Relaxed surfaces of N9B9Na4Se16Mg2Sn6 (P3m1)

Miller indices refer to the conventional cell with roughly a = 7.6 Å, c = 17.6 Å. A slab's termination, or an adsorbate's site, needn't be the most stable one. Unless it was free, the lattice is the bulk crystal's, which may come from another functional.

A (0001) slab (9 B, 2 Mg, 9 N, 4 Na, 16 Se and 6 Sn atoms), relaxed in r2SCAN+rVV10 with the first 15 atoms held:
46
Lattice="7.5757 0 0 -3.7879 6.5608 0 0 0 30.2831" pbc="T T F"
Se 0 2.214 12.259
Se 3.788 2.187 12.314
Se -1.87 5.454 12.259
Se 1.87 5.454 12.259
Na 1.906 1.1 14.35
Na 5.67 1.1 14.35
Na 3.788 4.36 14.35
Se 0 0 16.218
Se -1.861 3.299 16.292
Se 1.861 3.299 16.292
Se 0 6.523 16.292
Mg 3.788 2.187 17.831
Sn 0 2.196 17.926
Sn -1.886 5.463 17.926
Sn 1.886 5.463 17.926
Na 3.788 2.187 7.481
Se 0 4.374 9.052
Se 1.855 1.071 9.152
Se 5.721 1.071 9.152
Se 3.788 4.419 9.152
Sn -1.872 3.293 10.664
Sn 1.872 3.293 10.664
Sn 0 6.536 10.664
Mg 0 0 10.786
Se 1.89 1.091 19.398
Se 5.686 1.091 19.398
Se 3.788 4.379 19.398
Se 0 4.374 19.482
N 1.262 0.729 22.9
N 3.788 0.729 22.86
N 6.313 0.729 22.9
B 0 1.456 22.887
B 2.524 1.457 22.868
B 5.052 1.457 22.868
N 0 2.915 22.863
N 2.525 2.916 22.86
N 5.05 2.916 22.86
B -1.263 3.645 22.86
B 1.263 3.645 22.86
B 3.788 3.646 22.868
N -1.263 5.103 22.863
N 1.263 5.103 22.863
N 3.788 5.103 22.9
B -2.527 5.833 22.887
B 0 5.832 22.86
B 2.527 5.833 22.887

A (01-12) slab (27 B, 6 Mg, 27 N, 12 Na, 48 Se and 18 Sn atoms), relaxed in r2SCAN+rVV10 with the first 57 atoms held:
138
Lattice="7.5757 0 0 0 22.0429 0 0 0 30.465" pbc="T T F"
Na 0 16.504 11.906
Mg 0 12.314 12.271
Se 1.917 14.173 12.272
Se 5.658 14.173 12.272
Se 1.869 10.382 12.359
Se 5.706 10.382 12.359
Sn 3.788 12.24 12.356
Na 3.788 8.316 12.512
B 1.257 5.631 12.682
B 3.788 5.586 12.703
B 6.319 5.631 12.682
N 0 6.075 13.265
N 2.527 6.065 13.273
N 5.048 6.065 13.273
Se 0 2.486 14.108
Sn 1.886 0.583 14.163
Sn 5.689 0.583 14.163
Se 3.788 2.412 14.17
Se 3.788 20.6 14.297
Se 0 20.683 14.284
B 0 6.938 14.441
B 2.514 6.899 14.476
B 5.062 6.899 14.476
Na 1.882 18.444 14.525
Na 5.694 18.444 14.525
Se 3.788 16.101 14.875
Se 0 16.161 14.864
N 1.261 7.376 15.023
N 3.788 7.364 15.027
N 6.315 7.376 15.023
Se 3.788 12.238 15.049
Se 0 12.31 14.961
Sn 1.915 14.171 14.962
Sn 5.661 14.171 14.962
B 1.262 8.239 16.197
B 3.788 8.241 16.204
B 6.314 8.239 16.197
Sn 0 2.528 16.788
Se 1.898 4.36 16.8
Se 5.677 4.36 16.8
N 0 8.676 16.778
N 2.525 8.678 16.779
N 5.051 8.678 16.779
Se 1.861 0.558 16.874
Se 5.715 0.558 16.874
Mg 3.788 2.457 16.852
Na 3.788 20.41 17.178
Mg 3.788 16.219 17.543
Se 1.87 18.078 17.543
Se 5.705 18.078 17.543
Se 1.918 14.288 17.631
Se 5.657 14.288 17.631
Sn 0 16.146 17.627
Na 0 12.221 17.783
B 0 9.491 17.975
B 2.531 9.537 17.953
B 5.045 9.537 17.953
Se 3.788 21.332 8.271
B 2.628 0.997 8.482
B 4.947 0.997 8.483
N 3.788 1.849 8.53
Se 3.787 16.244 8.474
B 0 0.784 8.613
Sn 1.961 18.202 8.637
Sn 5.615 18.202 8.634
Se 0 20.871 8.564
N 1.286 1.513 8.69
N 6.29 1.513 8.69
Se 0 16.4 8.99
Na 1.91 14.323 9.249
Se 3.788 8.392 9.309
Se 0 11.976 9.328
Na 5.665 14.323 9.251
B 1.271 2.801 9.426
B 6.305 2.801 9.426
B 3.788 3.007 9.354
Se 0 8.289 9.424
Se 3.788 12.066 9.54
N 2.505 3.48 9.809
N 5.071 3.48 9.809
Sn 1.847 10.066 9.802
Sn 5.729 10.066 9.802
N 0 3.335 9.886
B 2.515 4.382 10.931
B 5.061 4.382 10.931
B 0 4.325 10.954
Mg -0.001 20.605 11.336
Se 1.932 18.707 11.36
Se 5.643 18.706 11.357
N 1.257 4.794 11.513
N 3.788 4.818 11.49
N 6.319 4.794 11.513
Se 1.923 0.418 11.555
Se 5.652 0.418 11.555
Sn 3.788 20.594 11.579
N 1.261 9.959 18.531
N 3.787 9.968 18.518
N 6.316 9.951 18.532
Sn 1.855 4.53 19.434
Sn 5.667 4.509 19.445
Se 7.501 6.42 19.389
Se 3.794 6.506 19.403
Se 0.002 2.55 19.618
Se 3.747 2.627 19.618
B 3.786 10.9 19.644
B 1.274 10.883 19.677
B 6.303 10.859 19.684
Se 0.021 20.075 20.018
Se 3.801 20.183 20.02
Na 1.883 0.343 20.085
Na 5.703 0.346 20.061
N 5.048 11.328 20.193
N 2.529 11.392 20.155
N 7.572 11.377 20.163
Se 3.81 16.328 20.288
Sn 1.884 18.141 20.307
Sn 5.726 18.152 20.278
Se 0.014 16.217 20.358
B 5.048 12.444 21.18
B 2.54 12.495 21.187
B 7.556 12.508 21.184
N 1.26 12.98 21.58
N 3.804 12.993 21.644
N 6.292 13.021 21.616
Mg 0.183 6.834 21.891
Sn 3.329 6.854 21.92
Se 5.508 4.164 22.185
Se 1.828 4.79 22.226
Se 1.833 8.718 22.476
Na 5.02 14.744 22.577
Mg 0.033 20.341 22.669
Sn 3.816 20.433 22.667
Se 1.974 18.48 22.946
Se 5.676 18.453 22.929
Se 1.905 0.101 23.017
Se 5.73 0.105 22.984
Na 0.145 2.317 22.981
Se 5.541 6.293 23.203

A (11-22) slab (36 B, 8 Mg, 36 N, 16 Na, 64 Se and 24 Sn atoms), relaxed in r2SCAN+rVV10 with the first 73 atoms held:
184
Lattice="13.1215 0 0 0 19.2642 0 0 0 28.7368" pbc="T T F"
Se 6.561 8.676 11.956
Se 13.083 8.744 11.985
Na 8.748 18.352 11.974
Se 12.014 4.3 12.118
Se 5.454 4.282 12.162
B 8.012 15.729 12.238
N 0.728 15.788 12.249
B 3.648 15.781 12.242
N 9.475 15.777 12.244
B 12.393 15.782 12.247
N 5.103 15.788 12.251
Se 4.374 0.597 12.62
Mg 2.187 10.159 12.59
Sn 8.756 10.246 12.627
Se 10.963 0.698 12.663
Na 1.1 6.218 12.951
Na 7.661 6.209 12.974
Se 4.369 11.593 13.203
Se 10.935 11.682 13.241
Sn 6.536 2.073 13.251
Mg 0 2.173 13.294
B 1.451 15.242 13.378
N 2.915 15.278 13.409
B 5.832 15.285 13.41
N 7.289 15.29 13.413
B 10.209 15.281 13.413
N 11.664 15.291 13.411
Se 9.86 8.012 13.696
Se 3.299 7.986 13.756
Se 2.214 3.546 13.881
Se 8.748 3.597 13.903
Sn 5.463 9.498 14.375
Sn 12.024 9.504 14.361
Se 1.079 19.227 14.382
Se 7.64 19.208 14.427
B 3.658 14.741 14.55
N 0.732 14.783 14.568
N 5.105 14.794 14.572
B 8.018 14.789 14.57
N 9.476 14.795 14.573
B 12.386 14.786 14.569
Na 10.921 5.469 14.704
Se 7.657 10.847 14.949
Se 1.096 10.85 14.941
Sn 3.293 1.336 14.973
Sn 9.853 1.32 15.012
Se 0 7.186 15.438
Se 6.523 7.255 15.467
Na 2.187 16.862 15.457
Se 5.454 2.811 15.601
Se 12.014 2.792 15.644
B 1.451 14.24 15.721
N 2.915 14.287 15.726
B 5.832 14.292 15.73
N 7.289 14.298 15.732
B 10.209 14.292 15.725
N 11.664 14.298 15.734
Mg 8.748 8.669 16.073
Sn 2.196 8.756 16.11
Se 10.935 18.372 16.103
Se 4.402 18.473 16.146
Na 7.661 4.729 16.434
Na 1.1 4.719 16.456
Sn 13.097 0.583 16.734
Se 10.929 10.104 16.686
Se 4.374 10.192 16.724
Mg 6.561 0.684 16.777
N 0.728 13.8 16.896
B 3.648 13.791 16.896
N 5.103 13.802 16.894
B 8.012 13.752 16.861
N 9.475 13.789 16.891
B 12.393 13.795 16.893
Se 7.798 3.649 7.027
Sn 5.727 12.544 7.042
Se 1.321 3.698 7.17
N 5.128 17.778 7.596
N 9.509 17.912 7.659
Na 11.089 8.608 7.808
Se 7.762 13.913 7.777
N 0.764 18.209 7.814
Na 1.961 0.973 7.884
B 3.897 17.674 7.983
B 8.263 17.698 7.959
Se 11.813 5.803 8.083
B 12.636 17.949 8.104
Sn 9.753 4.354 8.258
Sn 3.409 4.409 8.377
Se 5.209 6.076 8.353
Se 0.153 10.211 8.44
Se 6.54 10.297 8.419
Se 0.122 13.818 8.372
B 5.819 17.291 8.757
N 7.276 17.275 8.816
B 10.189 17.389 8.792
N 2.897 17.401 8.884
N 11.652 17.441 8.901
B 1.442 17.512 8.893
Se 4.488 2.221 9.136
Se 11.024 2.209 9.075
Mg 8.55 11.92 9.091
Na 1.148 7.823 9.433
Na 7.587 7.809 9.395
Sn 1.895 12.004 9.4
Se 4.208 13.224 9.371
Mg 6.61 3.876 9.512
Se 11.289 13.205 9.546
Sn 13.098 3.797 9.649
B 8.021 16.704 9.944
B 3.658 16.826 10.025
N 5.107 16.805 9.961
N 9.479 16.792 9.958
N 0.732 16.948 10.036
B 12.404 16.878 10.045
Se 3.264 9.697 10.093
Se 9.817 9.738 10.064
Se 8.732 5.194 10.473
Se 2.082 5.294 10.454
Se 1.135 1.618 10.721
Se 7.677 1.566 10.814
Sn 12.079 10.955 10.808
Sn 5.419 11.097 10.765
Na 4.357 7.083 11.095
B 10.217 16.243 11.087
B 1.457 16.344 11.137
N 2.91 16.327 11.134
B 5.827 16.275 11.102
N 7.288 16.261 11.101
N 11.661 16.313 11.124
Sn 9.864 2.828 11.548
Se 7.643 12.407 11.488
Sn 3.34 2.785 11.597
Se 1.029 12.377 11.759
Se 3.261 6.437 17.106
Se 9.965 6.437 17.232
Se 8.749 1.939 17.386
Se 2.156 2.087 17.384
Se 7.706 17.512 17.831
Sn 5.475 7.792 17.926
Sn 12.016 8.036 17.915
Se 1.109 17.62 17.898
B 1.472 13.384 18.044
B 5.843 13.399 18.042
B 10.23 13.383 18.029
N 7.293 13.341 18.052
N 2.925 13.374 18.075
N 11.673 13.357 18.067
Se 1.094 9.318 18.496
Se 7.622 9.232 18.627
Sn 9.878 18.815 18.643
Sn 3.209 19.008 18.734
Na 4.207 4.177 18.807
Se 6.673 5.539 18.906
Se 11.857 1.265 19.087
Se 5.336 1.428 19.088
Se 13.036 5.672 19.155
N 0.721 12.987 19.246
B 12.385 12.944 19.294
B 3.633 13.001 19.325
N 9.465 13.03 19.256
N 5.102 13.084 19.281
B 8.008 13.107 19.31
Mg 2.094 7.085 19.366
Sn 8.768 7.057 19.452
Se 11.096 16.833 19.791
Sn 6.515 18.558 19.847
Se 4.555 17.017 20.021
Na 0.789 2.987 20.104
Na 8.228 3.091 20.073
B 10.461 12.665 20.136
Mg 13.075 18.459 20.071
Se 10.892 8.663 20.236
B 1.708 12.69 20.152
B 6.09 13.055 20.222
Se 4.382 8.215 20.35
N 11.699 12.533 20.487
N 2.954 12.607 20.513
N 7.343 13.16 20.591
Na 8.747 15.426 20.626
Se 2.009 0.483 20.922
Se 8.542 0.17 21.04
Se 3.663 6.09 21.088
Se 9.442 5.469 21.334
Sn 11.914 6.518 21.52

A (0001) slab (9 B, 2 Mg, 9 N, 4 Na, 16 Se and 6 Sn atoms), relaxed in r2SCAN+rVV10 with the first 15 atoms held:
46
Lattice="7.5757 0 0 -3.7879 6.5608 0 0 0 29.205" pbc="T T F"
Se 0 4.374 11.359
Se 1.869 1.079 11.469
Se 5.706 1.079 11.469
Se 3.788 4.402 11.469
Sn -1.873 3.293 12.964
Sn 1.873 3.293 12.964
Sn 0 6.536 12.964
Mg 0 0 13.073
Se 0 2.214 14.567
Se 3.788 2.187 14.621
Se -1.87 5.454 14.567
Se 1.87 5.454 14.567
Na 1.906 1.1 16.658
Na 5.67 1.1 16.658
Na 3.788 4.36 16.658
N 1.261 0.728 7.46
N 3.788 0.731 7.505
N 6.314 0.728 7.46
B 0 1.459 7.484
B 2.516 1.453 7.471
B 5.059 1.453 7.471
N 0 2.916 7.504
N 2.527 2.915 7.505
N 5.048 2.915 7.505
B -1.257 3.648 7.518
B 1.257 3.648 7.518
B 3.788 3.655 7.471
N -1.263 5.103 7.504
N 1.263 5.103 7.504
N 3.788 5.104 7.46
B -2.525 5.831 7.484
B 0 5.826 7.518
B 2.525 5.831 7.484
Na 3.788 2.187 9.847
Se 0 0 18.511
Se -1.859 3.301 18.584
Se 1.859 3.301 18.584
Se 0 6.52 18.584
Mg 3.788 2.187 20.137
Sn 0 2.194 20.238
Sn -1.888 5.464 20.238
Sn 1.888 5.464 20.238
Se 1.892 1.093 21.701
Se 5.683 1.093 21.701
Se 3.788 4.376 21.701
Se 0 4.374 21.79

A (01-11) slab (18 B, 4 Mg, 18 N, 8 Na, 32 Se and 12 Sn atoms), relaxed in r2SCAN+rVV10 with the first 35 atoms held:
92
Lattice="7.5757 0 0 -3.7879 18.8881 0 0 0 27.061" pbc="T T F"
B 3.788 3.232 11.516
B 1.257 3.281 11.508
B 6.319 3.281 11.508
Sn -1.901 16.908 11.522
Sn 1.901 16.908 11.522
Se 0 18.662 12.039
Se 3.788 18.751 12.001
Na 3.788 5.906 12.094
N 0 3.544 12.192
N 2.527 3.532 12.198
N 5.048 3.532 12.198
Se 1.869 7.934 12.524
Se 5.706 7.934 12.524
Sn 3.788 9.719 13.04
Mg 0 9.813 12.979
Se -1.917 11.598 13.499
Se 1.917 11.598 13.499
B 0 4.045 13.562
B 2.514 3.998 13.586
B 5.062 3.998 13.586
Na 0 13.938 13.798
Se -1.927 16.128 14.118
Se 1.927 16.128 14.118
N 1.261 4.303 14.244
N 3.788 4.291 14.245
N 6.315 4.303 14.244
Mg 0 17.957 14.627
Sn 3.788 18.043 14.586
Se 1.898 0.911 15.108
Se 5.677 0.911 15.108
B 1.262 4.804 15.612
B 3.788 4.804 15.619
B 6.314 4.804 15.612
Se 3.788 8.965 15.626
Se 0 9.058 15.561
Na 3.788 11.22 7.448
Se -2.006 13.299 7.896
Se 2.006 13.299 7.896
Sn 0 14.908 7.913
Mg 3.788 15.092 8.4
Se -1.997 17.275 8.471
Se 1.997 17.275 8.471
B 1.288 0.27 8.678
B 6.288 0.27 8.678
B 3.788 0.369 8.675
N 2.529 1.009 8.827
N 5.047 1.009 8.827
N 0 0.902 8.854
Se 3.788 6.973 8.924
Se 0 6.595 9.265
B 0 2.096 9.725
B 2.525 2.166 9.713
B 5.05 2.166 9.713
Se 0 10.243 9.784
Sn 1.815 8.32 9.989
Sn 5.761 8.32 9.989
N 1.257 2.623 10.217
N 6.318 2.623 10.217
N 3.788 2.67 10.196
Se 3.788 10.346 10.254
Na -1.921 12.67 10.721
Na 1.921 12.67 10.721
Se 0 15.038 10.842
Se 3.788 15.07 11.003
N 0 5.062 16.249
Sn -1.892 10.79 16.226
Sn 1.892 10.79 16.226
N 2.524 5.089 16.252
N 5.052 5.089 16.252
Se 3.788 12.671 16.521
Se 0 12.82 16.524
Se 3.788 17.229 17.158
B 0 5.788 17.536
Na -1.932 15.019 17.49
Na 1.932 15.019 17.49
Se 0 17.368 17.549
Sn 1.944 0.421 17.643
Sn 5.631 0.421 17.643
B 2.507 5.811 17.577
B 5.068 5.811 17.577
N 3.788 6.121 18.113
N 1.243 6.187 18.138
N 6.332 6.187 18.138
Se 3.788 2.063 18.412
Se -1.839 10.253 18.807
Se 1.839 10.253 18.807
Se 0 1.495 18.946
Mg 3.788 12.139 19.171
Sn 0 12.285 19.189
Na 0 7.796 19.272
Se -1.913 13.732 20.045
Se 1.913 13.732 20.045

A (11-21) slab (27 B, 6 Mg, 27 N, 12 Na, 48 Se and 18 Sn atoms), relaxed in r2SCAN+rVV10 with the first 63 atoms held:
138
Lattice="13.1215 0 0 6.5608 18.1126 0 0 0 28.3187" pbc="T T F"
Sn 9.853 4.189 11.649
Se 17.49 13.123 11.644
Sn 3.293 4.181 11.69
Se 10.935 13.217 11.664
Se 5.454 5.747 12.028
Se 12.014 5.757 11.982
Na 14.222 7.799 12.43
B 8.018 16.521 12.371
N 9.476 16.528 12.372
B 12.386 16.518 12.37
N 13.853 16.515 12.37
B 16.78 16.47 12.36
N 18.227 16.527 12.372
Na 7.661 7.794 12.454
Na 8.748 0.614 12.843
Se 9.86 9.703 12.816
Se 16.421 9.689 12.88
Se 4.374 2.219 13.186
Se 10.963 2.327 13.209
Sn 5.463 11.292 13.197
Sn 12.024 11.295 13.182
Sn 6.536 3.789 13.522
Mg 13.122 3.896 13.544
Se 7.657 12.726 13.5
Se 14.218 12.727 13.492
B 14.573 16.204 13.606
N 7.289 16.263 13.605
B 10.209 16.256 13.6
N 11.664 16.263 13.607
N 16.036 16.251 13.602
B 18.954 16.257 13.605
Se 2.214 5.356 13.857
Se 8.748 5.41 13.868
Na 10.921 7.401 14.294
Se 13.122 9.227 14.685
Se 6.523 9.3 14.7
B 8.012 15.945 14.818
N 9.475 15.986 14.841
B 12.393 15.993 14.841
N 13.849 15.998 14.843
B 16.77 15.989 14.845
N 18.225 15.999 14.841
Se 1.079 1.936 15.037
Mg 8.748 10.805 15.022
Sn 15.317 10.897 15.042
Se 7.64 1.926 15.085
Se 10.929 12.33 15.348
Sn 3.293 3.397 15.353
Sn 9.853 3.388 15.394
Se 17.495 12.425 15.368
Se 5.454 4.965 15.686
Se 12.014 4.955 15.732
Na 7.661 7.007 16.134
B 5.825 15.726 16.074
N 7.292 15.723 16.074
B 10.219 15.678 16.064
N 11.666 15.735 16.076
B 14.578 15.729 16.075
N 16.037 15.735 16.076
Na 14.222 7.002 16.158
Se 3.299 8.911 16.52
Na 8.748 17.935 16.547
Se 9.86 8.897 16.584
Se 14.18 4.397 7.385
N 18.254 17.478 7.403
N 13.875 17.597 7.427
N 9.472 17.694 7.464
Se 5.39 6.492 7.843
B 8.246 17.382 7.774
B 12.633 17.532 7.79
B 17.008 17.451 7.772
Sn 3.358 5.173 8.273
Na 2.111 1.856 8.374
B 18.919 17.201 8.633
B 14.56 17.295 8.643
N 7.266 17.159 8.698
B 10.189 17.341 8.675
N 11.64 17.321 8.72
N 16.022 17.27 8.711
Na 14.186 8.969 8.756
Se 16.502 10.886 8.792
Se 7.778 12.898 9.235
Se 4.465 3.149 9.404
Se 10.988 3.092 9.402
Sn 5.491 11.862 9.729
Mg 6.625 4.902 9.832
Sn 13.033 4.474 9.884
N 9.475 17.032 9.922
N 13.847 16.986 9.906
B 16.773 16.993 9.946
N 18.22 16.963 9.909
B 8.023 16.959 9.957
B 12.396 17.022 9.958
Na 4.481 8.277 10.102
Se 8.802 6.135 10.2
Se 15.218 6.38 10.194
Se 6.634 9.961 11.02
Se 13.117 10.128 10.968
B 14.569 16.716 11.127
B 18.95 16.74 11.142
Se 1.196 2.67 11.208
N 7.281 16.746 11.153
B 10.205 16.779 11.157
N 11.657 16.788 11.158
N 16.027 16.752 11.154
Se 7.6 2.708 11.29
Mg 15.292 11.449 11.333
Sn 8.848 11.794 11.45
Se 4.478 1.428 16.767
Sn 5.416 10.44 16.877
Se 10.951 1.52 17.019
B 8.259 15.381 16.995
B 12.659 15.549 17.01
B 17.029 15.542 17.008
Sn 13.063 2.894 17.141
Sn 12.052 10.495 17.065
Se 14.21 12.069 17.162
Mg 6.62 3.193 17.287
Se 7.5 11.996 17.273
N 9.515 15.448 17.305
N 13.91 15.525 17.331
N 18.285 15.479 17.321
Se 8.727 4.589 17.532
Se 2.126 4.621 17.667
Se 6.576 8.364 18.247
Se 13.249 8.516 18.535
Mg 15.204 10.122 18.463
Sn 8.787 10.249 18.658
Sn 3.359 2.582 18.774
Se 1.122 1.402 19.092
Se 10.917 11.528 19.173
Se 4.263 11.291 19.325
Se 5.507 3.191 19.835
Na 15.267 6.932 19.807
Na 6.273 5.941 19.951
Sn 5.591 9.391 20.406
Se 7.914 10.162 21.12
Se 4.387 7.55 21.507

A (01-13) slab (27 B, 6 Mg, 27 N, 12 Na, 48 Se and 18 Sn atoms), relaxed in r2SCAN+rVV10 with the first 51 atoms held:
138
Lattice="7.5757 0 0 -3.7879 26.4785 0 0 0 28.0294" pbc="T T F"
N 0 1.081 11.562
N 2.525 1.083 11.563
N 5.051 1.083 11.563
Na -1.906 15.082 11.799
Na 1.906 15.082 11.799
Se -1.89 23.334 12.443
Se 1.89 23.334 12.443
B 2.531 2.158 12.543
B 5.045 2.158 12.543
B 0 2.118 12.573
Se 0 12.855 12.608
Se 3.788 12.912 12.586
Sn 3.788 21.536 12.797
Mg 0 21.48 12.873
N 1.26 2.701 13.037
N 3.788 2.709 13.026
N 6.315 2.701 13.037
Sn 1.873 10.982 13.078
Sn 5.703 10.982 13.078
Se -1.927 19.623 13.273
Se 1.927 19.623 13.273
Se 3.788 9.157 13.447
Se 0 9.104 13.548
B 1.274 3.758 14.049
B 3.788 3.789 14.007
B 6.302 3.758 14.049
Na 0 17.536 14.007
N 0 4.324 14.497
N 2.527 4.335 14.49
N 5.049 4.335 14.49
Se 0 25.839 14.568
Se 3.788 25.778 14.643
Se -1.917 15.324 14.83
Se 1.917 15.324 14.83
Sn -1.886 23.984 15
Sn 1.886 23.984 15
Mg 0 13.502 15.199
Sn 3.788 13.447 15.297
B 0 5.417 15.475
B 2.526 5.413 15.469
B 5.05 5.413 15.469
Se 3.788 22.026 15.535
Se 0 22.104 15.505
Se 1.869 11.627 15.67
Se 5.706 11.627 15.67
N 1.263 5.96 15.952
N 3.788 5.958 15.951
N 6.313 5.96 15.952
Na 3.788 9.632 16.231
Na -1.882 19.959 16.187
Na 1.882 19.959 16.187
Se 1.804 17.81 7.616
Se 3.787 7.638 8.126
Se -1.928 18.265 8.133
Se 0.001 7.795 8.317
Se -1.856 14.541 8.538
Se 0.002 4.176 8.648
Sn 0.055 16.238 8.569
Mg 3.759 16.31 8.631
Se 3.793 4.047 8.993
Sn 1.962 5.903 8.955
Sn 5.619 5.908 8.953
Se 1.922 14.413 9.026
B -2.634 23.234 9.343
N 3.769 24.052 9.264
Na 3.807 12.331 9.447
Se 3.827 21.487 9.396
B 2.613 23.207 9.367
N -1.298 23.774 9.444
Na -0.01 12.385 9.532
B -0.035 23.044 9.544
N 1.265 23.734 9.471
B 3.776 25.36 9.834
B -1.279 25.19 9.93
B 1.259 25.167 9.947
Se -0.1 21.095 10.004
N -2.515 25.917 10.17
N 2.495 25.904 10.184
Sn 2.026 19.046 10.33
N -0.007 25.789 10.281
Se 1.882 10.319 10.443
Se 5.689 10.329 10.44
Sn -1.914 18.808 10.665
Mg 3.786 8.472 10.808
Sn 0.007 8.416 10.915
B 3.787 0.515 11.121
B 1.27 0.556 11.092
B 6.302 0.55 11.097
Se 0.103 17.191 11.123
Se 3.812 17.064 11.185
Se 1.928 6.612 11.465
Se 5.652 6.623 11.462
Na -0.003 4.528 11.58
Se 1.858 1.808 16.76
Se 5.62 1.781 16.758
Se 3.794 17.762 16.846
Se 0.004 17.854 16.812
B 1.259 7.033 16.922
B 6.32 7.029 16.924
B 3.788 6.993 16.955
Sn -0.036 26.445 17.309
Mg 3.771 26.441 17.289
N 0.003 7.577 17.383
N 2.529 7.567 17.405
N 5.049 7.557 17.407
Sn -1.92 15.928 17.503
Sn 1.925 15.929 17.515
Se 1.906 24.541 17.678
Se -1.893 24.573 17.655
Se 0.001 14.149 17.868
Se 3.785 14.056 17.959
B 0.002 8.696 18.313
B 2.517 8.689 18.35
B 5.064 8.672 18.352
Na 3.897 22.426 18.472
N 1.261 9.267 18.745
N 3.794 9.28 18.72
N -1.259 9.243 18.751
Sn 5.602 2.54 19.224
Sn 1.699 2.668 19.173
Se -0.172 4.432 19.174
Sn 0.038 18.679 19.337
Se -1.88 20.377 19.337
Se 1.939 20.434 19.265
Mg 3.8 18.58 19.368
B -1.259 10.526 19.493
B 1.248 10.566 19.51
B 3.811 10.589 19.487
Se 3.667 4.19 19.804
N 2.529 11.127 19.782
N -0.014 11.157 19.846
N 5.075 11.187 19.801
Se 3.741 0.572 19.899
Se -1.843 16.769 20.016
Se 1.85 16.821 20.03
Se -0.052 0.892 20.115
Na -1.223 13.06 20.426
Na 1.855 25.089 20.481

A (01-13) slab (27 B, 6 Mg, 27 N, 12 Na, 48 Se and 18 Sn atoms), relaxed in r2SCAN+rVV10 with the first 46 atoms held:
138
Lattice="7.5757 0 0 -3.7879 26.4785 0 0 0 27.3848" pbc="T T F"
Se -1.89 23.334 11.799
Se 1.89 23.334 11.799
B 0 2.118 11.929
B 2.531 2.158 11.899
B 5.045 2.158 11.899
Se 3.788 12.912 11.941
Se 0 12.855 11.964
Mg 0 21.48 12.229
Sn 3.788 21.536 12.152
N 1.26 2.701 12.392
N 3.788 2.709 12.382
N 6.315 2.701 12.392
Sn 1.873 10.982 12.433
Sn 5.703 10.982 12.433
Se -1.927 19.623 12.628
Se 1.927 19.623 12.628
Se 3.788 9.157 12.802
Se 0 9.104 12.903
B 1.274 3.758 13.405
B 3.788 3.789 13.362
B 6.302 3.758 13.405
Na 0 17.536 13.363
N 2.527 4.335 13.846
N 5.049 4.335 13.846
N 0 4.324 13.852
Se 0 25.839 13.923
Se 3.788 25.778 13.998
Se -1.917 15.324 14.185
Se 1.917 15.324 14.185
Sn -1.886 23.984 14.356
Sn 1.886 23.984 14.356
Mg 0 13.502 14.555
Sn 3.788 13.447 14.652
B 0 5.417 14.831
B 2.526 5.413 14.824
B 5.05 5.413 14.824
Se 3.788 22.026 14.89
Se 0 22.104 14.861
Se 1.869 11.627 15.025
Se 5.706 11.627 15.025
N 1.263 5.96 15.307
N 3.788 5.958 15.307
N 6.313 5.96 15.307
Na -1.882 19.959 15.543
Na 1.882 19.959 15.543
Na 3.788 9.632 15.586
Se -1.828 18.071 7.257
Se 1.828 18.071 7.257
Se 3.788 7.659 7.47
Se 0 7.798 7.64
Se -1.916 14.467 7.944
Se 1.916 14.467 7.944
Sn 0 16.189 7.854
Mg 3.788 16.297 7.906
Se 0 4.185 8.011
Se 3.788 4.073 8.346
Sn 1.953 5.936 8.31
Sn 5.622 5.936 8.31
Na 3.788 12.136 8.345
N 3.788 24.024 8.671
B -2.619 23.203 8.784
B 2.619 23.203 8.784
N -1.281 23.748 8.845
N 1.281 23.748 8.845
Se 3.788 21.461 8.939
B 0 23.032 8.922
B 3.788 25.353 9.203
B -1.269 25.178 9.304
B 1.269 25.178 9.304
Se 0 21.083 9.366
N -2.505 25.913 9.537
N 2.505 25.913 9.537
N 0 25.793 9.639
Se 1.882 10.369 9.809
Se 5.693 10.369 9.809
Sn -1.951 18.833 9.838
Sn 1.951 18.833 9.838
Sn 0 8.499 10.231
Mg 3.788 8.529 10.156
B 1.274 0.566 10.443
B 6.302 0.566 10.443
B 3.788 0.518 10.478
Se 3.788 17.021 10.517
Se 0 17.095 10.488
Se 1.914 6.655 10.809
Se 5.661 6.655 10.809
Na -1.873 14.739 10.835
Na 1.873 14.739 10.835
N 0 1.105 10.9
N 2.53 1.086 10.929
N 5.045 1.086 10.929
Na 0 4.571 10.91
Se 1.904 1.828 16.219
Se 5.671 1.828 16.219
Se 3.788 17.823 16.219
Se 0 17.903 16.175
B 1.258 7.032 16.28
B 3.788 6.997 16.308
B 6.318 7.032 16.28
Mg 3.788 26.445 16.557
Sn 0 26.433 16.654
N 0 7.564 16.752
N 2.529 7.559 16.767
N 5.047 7.559 16.767
Sn -1.935 15.937 16.82
Sn 1.935 15.937 16.82
Se -1.925 24.592 17.08
Se 1.925 24.592 17.08
Se 0 14.178 17.212
Se 3.788 14.084 17.329
B 0 8.671 17.699
B 2.516 8.669 17.727
B 5.06 8.669 17.727
Na 3.788 22.259 17.722
N -1.26 9.218 18.147
N 1.26 9.218 18.147
N 3.788 9.265 18.104
Sn 1.831 2.642 18.643
Sn 5.745 2.642 18.643
Se 0 4.458 18.624
Mg 3.788 18.614 18.745
Sn 0 18.683 18.7
Se -1.898 20.453 18.77
Se 1.898 20.453 18.77
B -1.252 10.48 18.946
B 1.252 10.48 18.946
B 3.788 10.556 18.926
Se 3.788 0.566 19.33
Se 3.788 4.179 19.315
N 0 11.068 19.325
N 2.508 11.091 19.252
N 5.068 11.091 19.252
Se -1.846 16.82 19.357
Se 1.846 16.82 19.357
Se 0 0.966 19.731
Na -1.939 25.139 19.798
Na 1.939 25.139 19.798
Na 0 13.229 19.93
